Ba2AlIn3Se4Te4 (Pm)

Ba2AlIn3Se4Te4 was built from BaAl2Se2Te2 (Cccm; itself a constructed crystal) by replacing 75% of the Al by In in an ordered pattern.

r2SCAN: meta-GGA DFT, gave the structure
HSE06: hybrid DFT, at the r2SCAN geometry
PBEsol: plane-wave DFT, relaxed for itself

Computing times, on virtual CPUs of a shared AMD EPYC server
Method | k-points | One run
r2SCAN | 4×4×2 | 98 s on 2 CPUs
PBEsol | 4×4×2 | 1.9 min on 1 CPU
r2SCAN+D3(BJ)-ATM | 4×4×2 | 96 s on 2 CPUs
HSE06 | 3×3×1 | 77 s on 2 CPUs
One run is the wall time to compute the 14-atom cell from scratch, at fixed geometry with those k-points, plus any analysis of its bands, orbitals and charges, which differs between methods.

Spin-orbit coupling is left out of the properties listed below, though the crystal holds Te.

data_Ba2AlIn3Se4Te4
_symmetry_space_group_name_H-M 'Pm'
_symmetry_Int_Tables_number 6
_cell_length_a 6.846
_cell_length_b 12.01
_cell_length_c 6.88
_cell_angle_alpha 90
_cell_angle_beta 119.48
_cell_angle_gamma 90
loop_
_atom_site_label
_atom_site_fract_x
_atom_site_fract_y
_atom_site_fract_z
In1 0.7536 0 0.2688
Al1 0.24 0 0.7248
In2 0.2729 0.5 0.7539
In3 0.7301 0.5 0.2511
Se1 0.0231 0.1595 0.516
Se2 0.5009 0.3309 0.0038
Te1 0.3015 0 0.1414
Te2 0.6633 0 0.8193
Te3 0.1707 0.5 0.3116
Te4 0.8316 0.5 0.693
Ba1 0.9942 0.248 0.9984

Band gap (eV): r2SCAN gives 1.90, HSE06 gives 2.35, PBEsol gives 1.48
Formation energy (eV/atom): r2SCAN gives −1.139, PBEsol gives −0.909
Volume per atom (Å³): r2SCAN gives 35.17, PBEsol gives 33.26
Mean static permittivity: r2SCAN gives 11.1, PBEsol gives 12.3
Bulk modulus (GPa): PBEsol gives 24

In r2SCAN the gap is indirect; the valence edge is mainly Te p and Se p.

At 0 K, r2SCAN finds no imaginary vibration at the zone centre. Its r2SCAN energy of mixing from BaAl2Se2Te2 and BaIn2Se2Te2 in the Cccm structure is +5 meV/atom.